Relaxed structures from a DFT study of these cases:
- tricarbonyl(1,3-cyclohexadiene)ruthenium adsorbed on a full inhibitor layer of butylphosphonic acid (bound by BuPO3H2 + OH* → PC4H10O3* + H2O; 3.4 per nm²) on amorphous SiO2 with 4.1 OH per nm²
- the reaction [C4H10O3P]* + Ru(chd)(CO)3 → [C4H10O3P]Ru(chd)(CO)2* + CO (Ru(chd)(CO)3 = tricarbonyl(1,3-cyclohexadiene)ruthenium) at a full inhibitor layer of butylphosphonic acid (bound by BuPO3H2 + OH* → PC4H10O3* + H2O; 3.4 per nm²) on amorphous SiO2 with 4.1 OH per nm²
- the reaction Ru(chd)(CO)3 → Ru(chd)(CO)2* + CO (Ru(chd)(CO)3 = tricarbonyl(1,3-cyclohexadiene)ruthenium) at a full inhibitor layer of butylphosphonic acid (bound by BuPO3H2 + OH* → PC4H10O3* + H2O; 3.4 per nm²) on amorphous SiO2 with 4.1 OH per nm²
- the reaction O-H* + Ru(chd)(CO)3 → O-Ru(CO)3(chd·H)* (Ru(chd)(CO)3 = tricarbonyl(1,3-cyclohexadiene)ruthenium) at a full inhibitor layer of butylphosphonic acid (bound by BuPO3H2 + OH* → PC4H10O3* + H2O; 3.4 per nm²) on amorphous SiO2 with 4.1 OH per nm²
- tricarbonyl(1,3-cyclohexadiene)ruthenium adsorbed on a full inhibitor layer of butylphosphonic acid (bound by BuPO3H2 + OH* → PC4H10O3* + H2O; 3.4 per nm²), less one molecule per cell, on amorphous SiO2 with 4.1 OH per nm²
- the reaction Ru(chd)(CO)3 → Ru(chd)(CO)2* + CO (Ru(chd)(CO)3 = tricarbonyl(1,3-cyclohexadiene)ruthenium) at a full inhibitor layer of butylphosphonic acid (bound by BuPO3H2 + OH* → PC4H10O3* + H2O; 3.4 per nm²), less one molecule per cell, on amorphous SiO2 with 4.1 OH per nm²
- the reaction O-H* + Ru(chd)(CO)3 → O-Ru(CO)3(chd·H)* (Ru(chd)(CO)3 = tricarbonyl(1,3-cyclohexadiene)ruthenium) at a full inhibitor layer of butylphosphonic acid (bound by BuPO3H2 + OH* → PC4H10O3* + H2O; 3.4 per nm²), less one molecule per cell, on amorphous SiO2 with 4.1 OH per nm²
- the reaction [C4H10O3P]* + Ru(chd)(CO)3 → [C4H10O3P]Ru(chd)(CO)2* + CO (Ru(chd)(CO)3 = tricarbonyl(1,3-cyclohexadiene)ruthenium) at a full inhibitor layer of butylphosphonic acid (bound by BuPO3H2 + OH* → PC4H10O3* + H2O; 3.4 per nm²), less one molecule per cell, on amorphous SiO2 with 4.1 OH per nm²

They can include metastable forms and reference structures, such as a clean host or a free molecule. Learned potentials proposed many of the starting structures, and made any amorphous part.

A slab (C20H57O70P5Si29), relaxed in r2SCAN+rVV10 with the first 34 atoms held:
181
Lattice="12.0481 0 0 -0.1842 12.0409 0 0 0 30" pbc="T T F"
H 6.495 8.504 6
H 1.397 2.37 6.221
H 5.891 4.253 6.189
H 11.44 11.547 6.236
O 0.269 11.591 6.618
O 0.771 2.226 6.933
O 8.161 3.645 7.092
H 10.633 4.226 7.212
Si 6.606 3.958 7.436
Si 6.571 8.685 7.449
Si 0.771 0.764 7.654
O 7.192 10.182 7.744
H 2.94 4.14 7.884
Si 9.444 3.98 8.027
O 5.941 2.668 8.148
O 7.549 7.546 8.092
O 5.076 8.57 8.086
O 2.237 0.405 8.21
O 6.488 5.182 8.481
O 9.145 0.083 8.704
O 11.695 0.874 8.784
O 9.067 5.368 8.81
O 3.884 10.753 8.875
O 9.703 2.679 8.951
Si 7.654 6.183 8.968
Si 7.948 10.878 9.001
Si 3.326 0.06 9.346
Si 10.2 1.178 9.301
Si 4.285 9.267 9.312
O 8.806 9.659 9.647
O 2.968 8.441 9.835
O 6.863 11.426 10.101
O 5.329 9.28 10.562
O 2.308 11.819 10.685
Si 2.995 4.301 9.33
O 2.996 5.895 9.47
O 4.471 1.164 9.662
Si 5.351 2.523 9.66
O 4.363 3.747 9.986
O 1.782 3.607 10.15
O 7.306 6.469 10.513
Si 2.85 7.027 10.581
O 6.512 2.659 10.798
O 10.311 1.087 10.901
Si 9.195 9.483 11.216
O 1.41 6.814 11.298
O 11.713 3.256 11.541
O 10.675 10.03 11.471
O 4.136 7.036 11.58
Si 1.278 3.316 11.667
O 9.016 7.972 11.743
Si 7.097 11.479 11.716
O 9.024 3.165 11.785
Si 10.437 2.347 11.927
Si 4.989 8.389 11.919
Si 7.581 2.453 11.997
Si 7.687 7.063 11.957
Si 1.999 0.309 12.124
O 7.887 0.877 12.064
O 8.182 10.369 12.101
O 1.978 1.941 12.208
O 0.302 11.866 12.302
O 6.424 7.937 12.529
O 1.652 4.581 12.643
Si 1.134 6.121 12.742
Si 11.434 10.636 12.758
O 5.877 11.261 12.765
O 3.996 9.245 12.873
O 8.067 5.873 12.97
O 0.321 9.401 13.229
O 11.64 6.165 13.285
O 2.716 11.607 13.255
O 10.736 1.783 13.39
O 7.026 2.83 13.491
H 5.599 4.377 13.53
O 5.313 5.275 13.769
O 1.874 7.158 13.771
Si 3.343 10.275 13.943
O 10.421 11.234 13.885
Si 1.102 8.501 14.317
Si 5.897 11.349 14.407
Si 10.266 0.685 14.474
Si 8.499 5.573 14.496
O 9.208 4.147 14.65
O 8.712 1.012 14.732
H 4.292 7.427 14.687
Si 7.374 1.906 14.828
Si 11.236 6.535 14.828
O 6.165 0.828 14.889
O 9.62 6.716 14.944
O 2.266 9.476 14.872
O 4.511 10.737 14.945
O 7.106 10.439 14.993
P 5.583 5.573 15.305
O -0.075 7.927 15.289
O 7.166 5.759 15.429
H 9.554 3.98 15.587
C 4.856 7.188 15.591
H 5.667 7.915 15.681
H 8.808 8.153 15.695
O 11.163 1.005 15.776
O 11.805 5.368 15.793
H 0.883 11.192 16.037
O 7.337 2.784 16.176
O 5.051 4.529 16.195
O 8.052 8.494 16.207
P 7.858 10.052 16.341
O 9.118 10.812 16.493
H 3.114 6.496 16.658
C 3.92 7.224 16.807
H 3.452 8.215 16.832
H 11.591 10.36 16.828
C 0.324 11.112 16.975
H 4.973 3.134 17.066
O 10.114 4.013 17.066
H 3.149 11.101 17.115
P 11.719 0.635 17.207
P 11.346 4.831 17.238
H 5.817 9.614 17.474
O 5.286 2.341 17.571
O 0.584 1.682 17.719
P 6.856 2.375 17.664
C 6.731 10.167 17.71
H 9.6 11.948 17.722
H 2.633 0.501 17.826
H 0.533 3.076 17.773
O 0.529 4.129 17.825
H 10.286 6.88 17.773
H 6.487 11.227 17.832
H 7.157 4.694 18.006
C 2.624 11.479 17.999
O 7.408 1.088 18.116
H 5.066 5.972 18.128
H -0.025 6.938 18.073
C 4.59 6.955 18.15
H 1.446 9.674 18.119
C 1.283 10.758 18.119
O 10.49 0.452 18.151
C 11.126 6.324 18.207
H 5.388 7.687 18.316
C 7.327 3.808 18.627
H 8.405 3.731 18.783
H 7.695 8.583 18.828
C 7.419 9.633 18.976
H 8.353 10.185 19.128
H 0.817 10.996 19.082
H 4.444 11.835 19.11
H 2.828 6.226 19.173
C 3.497 11.307 19.229
C 3.588 7.003 19.295
H 3.076 7.969 19.334
H 3.716 10.253 19.42
H 5.487 3.969 19.745
C 10.876 6.062 19.691
H 10.002 5.414 19.807
C 6.562 3.915 19.946
H 9.801 7.889 20.046
H 11.727 5.514 20.107
H 6.842 6.037 20.142
H 5.634 9.203 20.098
H 3.001 11.707 20.117
C 6.568 9.758 20.232
H 4.074 6.848 20.26
H 11.528 8.012 20.312
H 6.288 10.806 20.374
H 6.72 3.01 20.541
C 10.662 7.357 20.465
C 6.988 5.136 20.752
H 8.063 5.075 20.953
H 7.581 8.188 21.335
C 7.303 9.238 21.459
H 8.222 9.804 21.632
H 5.153 5.345 21.889
C 10.45 7.123 21.954
C 6.229 5.269 22.064
H 9.575 6.495 22.133
H 11.313 6.622 22.398
H 6.688 9.316 22.357
H 10.297 8.063 22.487
H 6.54 6.154 22.622
H 6.396 4.397 22.701

A slab (C20H57O70P5Si29), relaxed in r2SCAN+rVV10 with the first 34 atoms held:
181
Lattice="12.0481 0 0 -0.1842 12.0409 0 0 0 30" pbc="T T F"
H 6.495 8.504 6
H 1.397 2.37 6.221
H 5.891 4.253 6.189
H 11.44 11.547 6.236
O 0.269 11.591 6.618
O 0.771 2.226 6.933
O 8.161 3.645 7.092
H 10.633 4.226 7.212
Si 6.606 3.958 7.436
Si 6.571 8.685 7.449
Si 0.771 0.764 7.654
O 7.192 10.182 7.744
H 2.94 4.14 7.884
Si 9.444 3.98 8.027
O 5.941 2.668 8.148
O 7.549 7.546 8.092
O 5.076 8.57 8.086
O 2.237 0.405 8.21
O 6.488 5.182 8.481
O 9.145 0.083 8.704
O 11.695 0.874 8.784
O 9.067 5.368 8.81
O 3.884 10.753 8.875
O 9.703 2.679 8.951
Si 7.654 6.183 8.968
Si 7.948 10.878 9.001
Si 3.326 0.06 9.346
Si 10.2 1.178 9.301
Si 4.285 9.267 9.312
O 8.806 9.659 9.647
O 2.968 8.441 9.835
O 6.863 11.426 10.101
O 5.329 9.28 10.562
O 2.308 11.819 10.685
Si 2.999 4.299 9.333
O 3.013 5.895 9.47
O 4.474 1.162 9.662
Si 5.358 2.519 9.664
O 4.363 3.739 9.992
O 1.779 3.623 10.164
O 7.31 6.472 10.514
Si 2.853 7.027 10.578
O 6.527 2.653 10.793
O 10.331 1.084 10.901
Si 9.2 9.482 11.211
O 1.406 6.808 11.283
O 10.692 10.015 11.428
O 11.724 3.244 11.589
O 4.131 7.039 11.589
Si 1.286 3.319 11.682
O 9.024 7.971 11.742
Si 7.108 11.484 11.713
O 9.047 3.154 11.79
Si 4.988 8.394 11.926
O 7.922 0.873 12.036
Si 10.45 2.319 11.958
Si 7.599 2.448 11.992
Si 7.686 7.077 11.954
Si 2.007 0.316 12.122
O 8.186 10.366 12.098
O 2.002 1.949 12.213
O 0.307 11.877 12.278
O 6.431 7.959 12.518
O 1.662 4.595 12.656
Si 1.119 6.133 12.73
Si 11.466 10.617 12.706
O 5.88 11.311 12.768
O 4.015 9.254 12.894
O 8.039 5.9 12.987
O 0.384 9.396 13.154
O 11.622 6.198 13.261
O 2.719 11.612 13.252
O 10.748 1.731 13.417
O 7.062 2.787 13.494
O 1.875 7.156 13.761
O 10.443 11.168 13.838
H 4.466 5.092 13.902
Si 3.346 10.288 13.951
O 5.133 5.752 14.128
Si 1.118 8.516 14.288
Si 5.903 11.352 14.41
Si 10.288 0.592 14.479
O 9.285 4.166 14.533
Si 8.529 5.568 14.482
O 8.735 0.941 14.718
Si 7.428 1.875 14.805
Si 11.243 6.569 14.815
O 2.266 9.486 14.877
O 7.083 10.368 14.935
O 6.215 0.81 14.971
O 9.63 6.712 14.983
O 4.504 10.773 14.955
O -0.082 7.973 15.248
H 9.729 3.892 15.399
O 7.234 5.727 15.475
P 5.664 5.588 15.618
O 11.195 0.838 15.794
O 11.918 5.45 15.758
H 5.35 7.926 15.877
H 8.723 8.111 15.893
H 3.063 6.948 16.032
O 7.521 2.81 16.123
H 11.511 10.323 16.222
O 5.192 4.343 16.253
P 7.879 10.091 16.29
O 9.186 10.765 16.307
O 7.964 8.512 16.354
C 5.158 7.052 16.507
O 1.011 3.508 16.708
O 10.479 3.614 16.733
P 11.779 4.332 16.878
C 3.687 6.969 16.93
H 1.029 10.697 16.969
H 0.963 2.489 17.083
C -0.055 10.712 17.118
P 11.716 0.407 17.22
H 3.464 9.078 17.341
H 5.342 3.011 17.372
H 3.515 6.018 17.445
H 5.824 7.137 17.371
H 5.858 9.889 17.521
H 6.484 11.542 17.492
O 0.869 1.235 17.553
C 6.766 10.493 17.623
P 7.373 2.539 17.678
C 3.264 8.123 17.838
O 5.83 2.338 17.908
H 8.839 4.329 18.047
H 2.176 8.077 17.971
H 9.65 0.901 18.058
O 8.135 1.356 18.139
H 7.149 4.849 18.071
H 11.807 8.802 18.052
O 10.584 0.588 18.263
C 11.595 9.847 18.312
C 7.845 4.087 18.433
C 11.886 5.229 18.425
H 0.774 5.797 18.394
H 11.064 5.954 18.468
H 10.514 9.919 18.454
C 7.422 10.315 18.993
H 8.389 10.826 18.99
H 5.018 8.234 19.132
C 3.938 8.085 19.205
H 7.622 9.251 19.173
H 0.565 3.511 19.506
H 1.347 10.114 19.456
H 10.886 3.758 19.633
C 11.846 4.283 19.628
C 0.265 10.195 19.608
H 3.772 7.123 19.695
H 3.549 8.866 19.86
H 0.07 11.241 19.866
H 6.403 11.948 19.919
C 7.844 4.039 19.96
H 9.14 5.745 20.119
H 5.584 10.407 20.116
C 6.569 10.885 20.119
H 8.563 3.286 20.3
H 6.863 3.721 20.327
H 7.437 6.129 20.251
H 1.573 6.397 20.37
H 0.016 8.24 20.513
C 8.196 5.398 20.555
C 11.874 9.29 20.751
H 10.802 9.396 20.939
H 2.172 4.854 20.979
C 0.009 4.999 20.961
C 1.395 5.612 21.108
H 11.295 5.777 21.084
C 7.233 10.706 21.477
H 8.203 11.209 21.501
H 0.353 9.52 21.679
H 7.401 9.648 21.697
H 11.893 4.28 21.769
C 8.309 5.367 22.071
H 1.525 6.063 22.093
H 6.621 11.119 22.28
H 9.084 4.666 22.389
H 7.369 5.051 22.528
H 8.563 6.349 22.474

A slab (C29H65O73P5RuSi29), relaxed in r2SCAN+rVV10 with the first 34 atoms held:
202
Lattice="12.0481 0 0 -0.1842 12.0409 0 0 0 32.5" pbc="T T F"
H 6.495 8.504 6
H 1.397 2.37 6.221
H 5.891 4.253 6.189
H 11.44 11.547 6.236
O 0.269 11.591 6.618
O 0.771 2.226 6.933
O 8.161 3.645 7.092
H 10.633 4.226 7.212
Si 6.606 3.958 7.436
Si 6.571 8.685 7.449
Si 0.771 0.764 7.654
O 7.192 10.182 7.744
H 2.94 4.14 7.884
Si 9.444 3.98 8.027
O 5.941 2.668 8.148
O 7.549 7.546 8.092
O 5.076 8.57 8.086
O 2.237 0.405 8.21
O 6.488 5.182 8.481
O 9.145 0.083 8.704
O 11.695 0.874 8.784
O 9.067 5.368 8.81
O 3.884 10.753 8.875
O 9.703 2.679 8.951
Si 7.654 6.183 8.968
Si 7.948 10.878 9.001
Si 3.326 0.06 9.347
Si 10.2 1.178 9.301
Si 4.285 9.267 9.312
O 8.806 9.659 9.647
O 2.968 8.441 9.835
O 6.863 11.426 10.101
O 5.329 9.28 10.562
O 2.308 11.819 10.685
Si 2.999 4.292 9.336
O 3.002 5.888 9.474
O 4.474 1.162 9.661
Si 5.363 2.516 9.667
O 4.369 3.74 9.994
O 1.784 3.608 10.17
O 7.299 6.481 10.505
Si 2.849 7.026 10.577
O 6.531 2.639 10.803
O 10.344 1.084 10.904
Si 9.198 9.484 11.211
O 1.406 6.807 11.292
O 10.69 10.019 11.423
O 11.738 3.23 11.622
O 4.136 7.035 11.579
Si 1.302 3.306 11.693
O 9.035 7.969 11.734
Si 7.101 11.483 11.713
O 9.057 3.14 11.798
Si 7.693 7.082 11.94
Si 4.994 8.389 11.926
O 7.946 0.859 12.042
Si 10.46 2.305 11.977
Si 7.61 2.431 11.999
Si 2.016 0.307 12.128
O 8.168 10.353 12.097
O 2.018 1.938 12.223
O 0.314 11.872 12.281
O 6.445 7.964 12.508
O 1.687 4.589 12.655
Si 1.13 6.12 12.737
Si 11.47 10.612 12.701
O 5.855 11.352 12.753
O 8.062 5.88 12.938
O 4.024 9.234 12.909
O 0.374 9.383 13.158
O 2.721 11.579 13.24
O 11.637 6.155 13.288
O 10.743 1.72 13.449
O 7.077 2.762 13.505
H 4.55 5.167 13.601
O 1.876 7.151 13.765
O 10.444 11.165 13.822
O 5.16 5.83 13.947
Si 3.345 10.271 13.959
Si 1.112 8.505 14.293
Si 8.531 5.523 14.429
Si 5.883 11.368 14.398
Si 10.284 0.567 14.495
O 9.301 4.129 14.479
O 8.735 0.912 14.77
Si 7.432 1.865 14.831
Si 11.238 6.548 14.83
O 2.258 9.477 14.886
O 7.075 10.372 14.856
O 6.221 0.804 15.006
O 9.619 6.663 14.971
O 4.503 10.762 14.959
O -0.086 7.951 15.253
H 9.694 3.862 15.37
P 5.628 5.51 15.429
O 7.204 5.652 15.385
O 3.341 1.364 15.667
O 11.886 5.444 15.821
H 8.603 7.927 15.763
O 11.159 0.745 15.856
O 5.13 4.192 15.873
H 2.98 6.645 15.924
H 5.215 7.796 15.915
O 7.566 2.823 16.131
O 7.796 8.35 16.112
P 7.878 9.928 16.148
O 9.255 10.438 16.139
H 11.662 10.282 16.321
C 5.056 6.856 16.453
O 0.85 3.402 16.653
C 3.102 1.21 16.785
O 10.347 3.645 16.751
C 3.585 6.652 16.835
P 11.67 4.312 16.904
H 0.731 2.507 17.12
H 5.31 3.23 17.132
H 3.467 5.667 17.294
H 5.701 6.887 17.336
H 3.175 8.71 17.34
H 5.828 10.114 17.35
C 11.856 10.656 17.327
P 11.396 0.292 17.356
H 0.891 10.788 17.429
C 6.875 10.357 17.56
P 7.288 2.739 17.687
H 6.948 11.445 17.678
O 5.739 2.639 17.819
C 3.067 7.719 17.797
O 0.383 1.232 17.925
H 7.129 5.082 17.904
H 1.989 7.564 17.924
H 10.435 9.159 17.904
H 8.795 4.52 18.049
O 10.082 0.3 18.149
H 9.294 0.954 18.114
O 7.961 1.582 18.332
C 11.333 9.615 18.331
C 7.769 4.321 18.36
H 0.041 8.821 18.367
C 11.848 5.128 18.486
H 0.816 5.534 18.524
H 11.152 5.978 18.505
H 3.713 10.492 18.455
Ru 2.606 1.057 18.593
H 5.325 0.537 18.71
H 7.149 8.584 18.761
C 7.368 9.655 18.828
C 2.845 2.877 18.936
H 8.457 9.742 18.885
H 4.797 7.969 19.104
O 3.191 3.954 19.193
C 3.745 7.678 19.163
C 3.477 11.279 19.162
C 4.466 0.423 19.358
H 10.587 3.734 19.536
H 0.239 3.348 19.632
H 3.7 6.67 19.584
C 11.577 4.181 19.66
H 1.523 10.532 19.691
C 11.022 10.059 19.762
H 10.062 10.574 19.785
C 7.634 4.353 19.883
H 3.267 8.363 19.867
C 2.27 11.293 19.878
H 8.924 6.061 20.043
H 5.665 10.187 20.024
H 7.217 6.454 20.064
C 6.755 10.246 20.089
H 11.744 10.799 20.116
H 6.999 11.311 20.124
H 6.621 4.062 20.179
H 8.314 3.616 20.32
C 7.955 5.735 20.44
H 10.252 8.132 20.382
H 1.342 6.151 20.645
C 2.213 0.406 20.691
H 5.077 1.95 20.708
H -0.082 8.359 20.73
C 10.997 8.865 20.706
C 4.671 0.937 20.769
C 11.656 4.88 21.016
H 10.935 5.705 21.043
H 1.214 0.506 21.109
C 9.647 1.447 21.178
H 5.431 0.331 21.278
H 1.729 4.598 21.373
C 0.995 5.405 21.365
H 6.931 8.5 21.358
C 7.23 9.551 21.354
H 8.318 9.589 21.442
O 9.127 0.493 21.474
C 3.348 0.925 21.556
H 10.747 9.159 21.727
H 11.337 4.168 21.783
H 3.101 1.929 21.907
C 7.983 5.758 21.96
H 6.808 10.019 22.246
H 8.713 5.041 22.342
H 0.996 5.878 22.349
H 8.253 6.744 22.342
H 7.008 5.493 22.374
H 3.446 0.298 22.452

A slab (C28H65O72P5RuSi29), relaxed in r2SCAN+rVV10 with the first 34 atoms held:
200
Lattice="12.0481 0 0 -0.1842 12.0409 0 0 0 32.5" pbc="T T F"
H 6.495 8.504 6
H 1.397 2.37 6.221
H 5.891 4.253 6.189
H 11.44 11.547 6.236
O 0.269 11.591 6.618
O 0.771 2.226 6.933
O 8.161 3.645 7.092
H 10.633 4.226 7.212
Si 6.606 3.958 7.436
Si 6.571 8.685 7.449
Si 0.771 0.764 7.654
O 7.192 10.182 7.744
H 2.94 4.14 7.884
Si 9.444 3.98 8.027
O 5.941 2.668 8.148
O 7.549 7.546 8.092
O 5.076 8.57 8.086
O 2.237 0.405 8.21
O 6.488 5.182 8.481
O 9.145 0.083 8.704
O 11.695 0.874 8.784
O 9.067 5.368 8.81
O 3.884 10.753 8.875
O 9.703 2.679 8.951
Si 7.654 6.183 8.968
Si 7.948 10.878 9.001
Si 3.326 0.06 9.347
Si 10.2 1.178 9.301
Si 4.285 9.267 9.312
O 8.806 9.659 9.647
O 2.968 8.441 9.835
O 6.863 11.426 10.101
O 5.329 9.28 10.562
O 2.308 11.819 10.685
Si 2.997 4.292 9.336
O 2.999 5.888 9.476
O 4.475 1.162 9.661
Si 5.362 2.517 9.666
O 4.368 3.74 9.994
O 1.783 3.607 10.17
O 7.301 6.481 10.506
Si 2.849 7.027 10.579
O 6.533 2.644 10.797
O 10.345 1.083 10.904
Si 9.2 9.486 11.211
O 1.407 6.808 11.297
O 10.693 10.018 11.422
O 11.74 3.229 11.627
O 4.136 7.036 11.58
Si 1.304 3.305 11.694
O 9.037 7.971 11.734
Si 7.102 11.483 11.713
O 9.061 3.14 11.798
Si 7.694 7.083 11.94
Si 4.994 8.39 11.927
O 7.944 0.862 12.036
Si 10.462 2.303 11.98
Si 7.611 2.434 11.994
Si 2.017 0.307 12.128
O 8.172 10.356 12.098
O 2.02 1.938 12.223
O 0.314 11.873 12.281
O 6.446 7.967 12.508
O 1.692 4.588 12.655
Si 1.134 6.118 12.742
Si 11.473 10.611 12.7
O 5.86 11.349 12.757
O 8.061 5.884 12.941
O 4.025 9.235 12.91
O 0.381 9.383 13.154
O 2.721 11.579 13.24
O 11.644 6.147 13.3
O 10.744 1.713 13.45
O 7.073 2.766 13.497
H 4.565 5.171 13.604
O 1.88 7.15 13.77
O 10.448 11.159 13.826
O 5.161 5.845 13.957
Si 3.346 10.272 13.96
Si 1.116 8.507 14.292
Si 8.534 5.53 14.432
Si 5.883 11.37 14.402
Si 10.279 0.561 14.496
O 9.305 4.138 14.478
O 8.729 0.91 14.753
Si 7.43 1.868 14.821
Si 11.241 6.551 14.837
O 2.261 9.477 14.888
O 7.069 10.371 14.872
O 6.219 0.809 15.003
O 9.622 6.672 14.97
O 4.502 10.766 14.961
O -0.085 7.957 15.251
H 9.698 3.863 15.366
P 5.633 5.522 15.436
O 7.21 5.664 15.392
O 3.361 1.385 15.643
O 11.883 5.461 15.848
H 8.631 7.953 15.762
O 11.143 0.747 15.861
O 5.134 4.205 15.879
H 2.988 6.666 15.93
H 5.227 7.809 15.927
O 7.569 2.831 16.116
O 7.832 8.37 16.137
P 7.881 9.949 16.167
O 9.244 10.496 16.155
H 11.686 10.297 16.295
C 5.064 6.867 16.462
O 0.864 3.406 16.627
O 10.359 3.631 16.742
C 3.137 1.219 16.763
C 3.592 6.666 16.842
P 11.679 4.302 16.904
H 0.757 2.504 17.083
H 5.322 3.233 17.122
H 3.472 5.678 17.296
H 5.709 6.892 17.346
C 11.866 10.65 17.311
P 11.417 0.291 17.353
H 3.181 8.721 17.356
H 5.831 10.096 17.375
H 0.9 10.771 17.43
C 6.875 10.359 17.581
P 7.296 2.715 17.671
H 6.929 11.447 17.698
O 5.746 2.631 17.804
C 3.075 7.728 17.81
H 10.408 9.174 17.847
O 0.432 1.222 17.884
H 7.18 5.058 17.912
H 1.998 7.571 17.938
H 9.315 0.934 18.122
H 8.83 4.46 18.094
O 10.134 0.324 18.194
O 7.959 1.535 18.284
H 0.007 8.769 18.272
C 11.323 9.585 18.279
C 7.792 4.278 18.376
H 3.775 10.505 18.436
C 11.856 5.083 18.504
H 0.818 5.5 18.548
H 11.15 5.924 18.543
Ru 2.636 1.052 18.569
H 5.362 0.557 18.739
H 7.16 8.593 18.791
C 7.387 9.663 18.848
C 2.868 2.871 18.921
H 8.477 9.744 18.886
H 4.809 7.97 19.113
C 3.519 11.282 19.146
O 3.209 3.947 19.188
C 3.756 7.682 19.174
C 4.491 0.431 19.367
H 10.616 3.651 19.527
H 0.278 3.291 19.619
H 3.709 6.673 19.593
H 1.563 10.509 19.627
C 11.6 4.11 19.662
C 11.045 9.974 19.734
H 10.124 10.554 19.792
C 2.296 11.278 19.837
C 7.615 4.298 19.895
H 3.282 8.367 19.88
H 8.934 5.978 20.103
H 7.236 6.405 20.072
H 5.707 10.249 20.054
C 6.799 10.262 20.118
H 11.82 10.635 20.125
H 6.587 4.027 20.158
H 7.089 11.316 20.171
H 8.264 3.54 20.346
H 10.145 8.07 20.251
C 7.947 5.67 20.469
H 11.876 8.159 20.589
C 10.943 8.73 20.607
C 2.209 0.38 20.653
H 5.052 1.96 20.736
H 1.353 6.066 20.683
C 4.659 0.941 20.784
C 11.666 4.79 21.029
H 1.201 0.463 21.052
H 10.939 5.61 21.061
H 5.416 0.343 21.306
H 1.734 4.511 21.41
C 0.999 5.317 21.396
H 6.906 8.484 21.35
C 7.243 9.523 21.371
C 3.32 0.909 21.544
H 8.331 9.517 21.464
H 10.725 8.979 21.647
H 11.344 4.068 21.785
H 3.054 1.909 21.894
C 7.93 5.693 21.989
H 6.832 9.985 22.271
H 3.406 0.281 22.44
H 8.643 4.973 22.395
H 6.94 5.433 22.373
H 0.988 5.787 22.381
H 8.192 6.678 22.378
